Relaxed surfaces of Sr2AgGe2 (C2/m)

Miller indices refer to the conventional cell with roughly a = 11.5 Å, b = 4.7 Å, c = 11.5 Å, beta = 118.8°. A slab's termination, or an adsorbate's site, needn't be the most stable one. Unless it was free, the lattice is the bulk crystal's, which may come from another functional.

A (20-1) slab (4 Ag, 8 Ge and 8 Sr atoms), relaxed in RPBE with the first 10 atoms held:
20
Lattice="4.7123 0 0 2.3561 10.2791 0 0 0 25.1353" pbc="T T F"
Ge 4.712 4.113 10.353
Ag 4.712 8.516 10.643
Sr 2.356 1.651 11.045
Sr 2.356 6.217 11.318
Ge 2.356 9.545 11.557
Ge 4.712 0.735 13.578
Sr 4.712 4.062 13.817
Sr 4.712 8.628 14.091
Ag 2.356 1.763 14.493
Ge 2.356 6.166 14.782
Ge 2.356 0.78 7.914
Sr 2.356 4.184 7.979
Sr 2.356 8.772 8.194
Ag 4.712 1.857 8.563
Ge 4.712 6.317 8.909
Ge 2.356 3.962 16.226
Ag 2.356 8.422 16.573
Sr 4.712 1.507 16.941
Sr 4.712 6.095 17.156
Ge 4.712 9.499 17.221

A (20-1) slab (4 Ag, 8 Ge and 8 Sr atoms), relaxed in RPBE with the first 12 atoms held:
20
Lattice="4.7123 0 0 2.3561 10.2791 0 0 0 25.1353" pbc="T T F"
Ge 2.356 0.78 6.664
Sr 2.356 4.184 6.729
Sr 2.356 8.772 6.944
Ag 4.712 1.857 7.313
Ge 4.712 6.317 7.659
Ge 4.712 4.113 9.103
Ag 4.712 8.516 9.393
Sr 2.356 1.651 9.795
Sr 2.356 6.217 10.068
Ge 2.356 9.545 10.307
Ge 4.712 0.735 12.328
Sr 4.712 4.062 12.567
Sr 4.712 8.536 12.68
Ag 2.356 1.577 13.442
Ge 2.356 6.188 13.52
Ge 2.356 4.023 15.012
Ag 2.356 8.589 15.129
Ge 4.712 9.716 15.716
Sr 4.712 1.67 15.795
Sr 4.712 6.242 15.835

A (20-1) slab with N added as an adsorbate (8 Ag, 16 Ge, 1 N and 16 Sr atoms), relaxed in RPBE with the first 24 atoms held:
41
Lattice="9.4245 0 0 2.3561 10.2791 0 0 0 25.1353" pbc="T T F"
Ge 2.356 0.78 6.664
Ge 7.068 0.78 6.664
Sr 2.356 4.184 6.729
Sr 7.068 4.184 6.729
Sr 2.356 8.772 6.944
Sr 7.068 8.772 6.944
Ag 4.712 1.857 7.313
Ag 9.425 1.857 7.313
Ge 4.712 6.317 7.659
Ge 9.425 6.317 7.659
Ge 4.712 4.113 9.103
Ge 9.425 4.113 9.103
Ag 4.712 8.516 9.393
Ag 9.425 8.516 9.393
Sr 2.356 1.651 9.795
Sr 7.068 1.651 9.795
Sr 2.356 6.217 10.068
Sr 7.068 6.217 10.068
Ge 2.356 9.545 10.307
Ge 7.068 9.545 10.307
Ge 4.712 0.735 12.328
Ge 9.425 0.735 12.328
Sr 4.712 4.062 12.567
Sr 9.425 4.062 12.567
Sr 9.423 8.588 12.807
Sr 4.715 8.624 12.864
Ag 2.353 1.788 13.179
Ag 7.072 1.658 13.354
Ge 2.412 6.178 13.549
Ge 7.021 6.124 13.582
Ge 2.357 3.953 14.912
Ge 7.065 3.886 14.989
Ag 2.208 8.205 15.377
Ag 7.213 8.2 15.374
Sr 4.584 1.404 15.719
Sr 9.548 1.426 15.726
Sr 4.718 5.809 16.003
Sr 9.42 5.937 15.978
N 2.35 0.41 16.08
Ge 9.426 9.503 16.057
Ge 4.706 8.942 16.35

A (20-1) slab with N added as an adsorbate (8 Ag, 16 Ge, 1 N and 16 Sr atoms), relaxed in RPBE with the first 24 atoms held:
41
Lattice="9.4245 0 0 2.3561 10.2791 0 0 0 25.1353" pbc="T T F"
Ge 2.356 0.78 6.664
Ge 7.068 0.78 6.664
Sr 2.356 4.184 6.729
Sr 7.068 4.184 6.729
Sr 2.356 8.772 6.944
Sr 7.068 8.772 6.944
Ag 4.712 1.857 7.313
Ag 9.425 1.857 7.313
Ge 4.712 6.317 7.659
Ge 9.425 6.317 7.659
Ge 4.712 4.113 9.103
Ge 9.425 4.113 9.103
Ag 4.712 8.516 9.393
Ag 9.425 8.516 9.393
Sr 2.356 1.651 9.795
Sr 7.068 1.651 9.795
Sr 2.356 6.217 10.068
Sr 7.068 6.217 10.068
Ge 2.356 9.545 10.307
Ge 7.068 9.545 10.307
Ge 4.712 0.735 12.328
Ge 9.425 0.735 12.328
Sr 4.712 4.062 12.567
Sr 9.425 4.062 12.567
Sr 4.717 8.576 12.77
Sr 9.417 8.53 12.856
Ag 2.36 1.638 13.326
Ag 7.07 1.646 13.398
Ge 2.393 6.16 13.523
Ge 7.029 6.103 13.553
Ge 7.037 3.911 15.037
Ge 2.38 3.98 14.964
Ag 2.44 8.47 15.262
Ag 6.978 8.461 15.274
N 9.414 8.306 15.386
Sr 4.556 1.719 15.736
Sr 9.594 1.716 15.722
Sr 9.415 5.973 15.904
Sr 4.712 6.124 15.887
Ge 4.713 9.662 15.96
Ge 9.444 9.962 16.078

A (20-1) slab (8 Ag, 16 Ge and 16 Sr atoms), relaxed in RPBE with the first 24 atoms held:
40
Lattice="9.4245 0 0 2.3561 10.2791 0 0 0 25.1353" pbc="T T F"
Ge 2.356 0.78 6.664
Ge 7.068 0.78 6.664
Sr 2.356 4.184 6.729
Sr 7.068 4.184 6.729
Sr 2.356 8.772 6.944
Sr 7.068 8.772 6.944
Ag 4.712 1.857 7.313
Ag 9.425 1.857 7.313
Ge 4.712 6.317 7.659
Ge 9.425 6.317 7.659
Ge 4.712 4.113 9.103
Ge 9.425 4.113 9.103
Ag 4.712 8.516 9.393
Ag 9.425 8.516 9.393
Sr 2.356 1.651 9.795
Sr 7.068 1.651 9.795
Sr 2.356 6.217 10.068
Sr 7.068 6.217 10.068
Ge 2.356 9.545 10.307
Ge 7.068 9.545 10.307
Ge 4.712 0.735 12.328
Ge 9.425 0.735 12.328
Sr 4.712 4.062 12.567
Sr 9.425 4.062 12.567
Sr 4.712 8.556 12.692
Sr 9.424 8.553 12.687
Ag 2.357 1.592 13.468
Ag 7.068 1.599 13.456
Ge 2.357 6.174 13.52
Ge 7.07 6.176 13.524
Ge 2.356 4.024 15.018
Ge 7.071 4.024 15.018
Ag 2.358 8.592 15.117
Ag 7.066 8.59 15.118
Ge 4.712 9.721 15.739
Ge 9.424 9.721 15.722
Sr 4.711 1.654 15.833
Sr 9.426 1.654 15.832
Sr 4.711 6.265 15.843
Sr 9.427 6.262 15.845
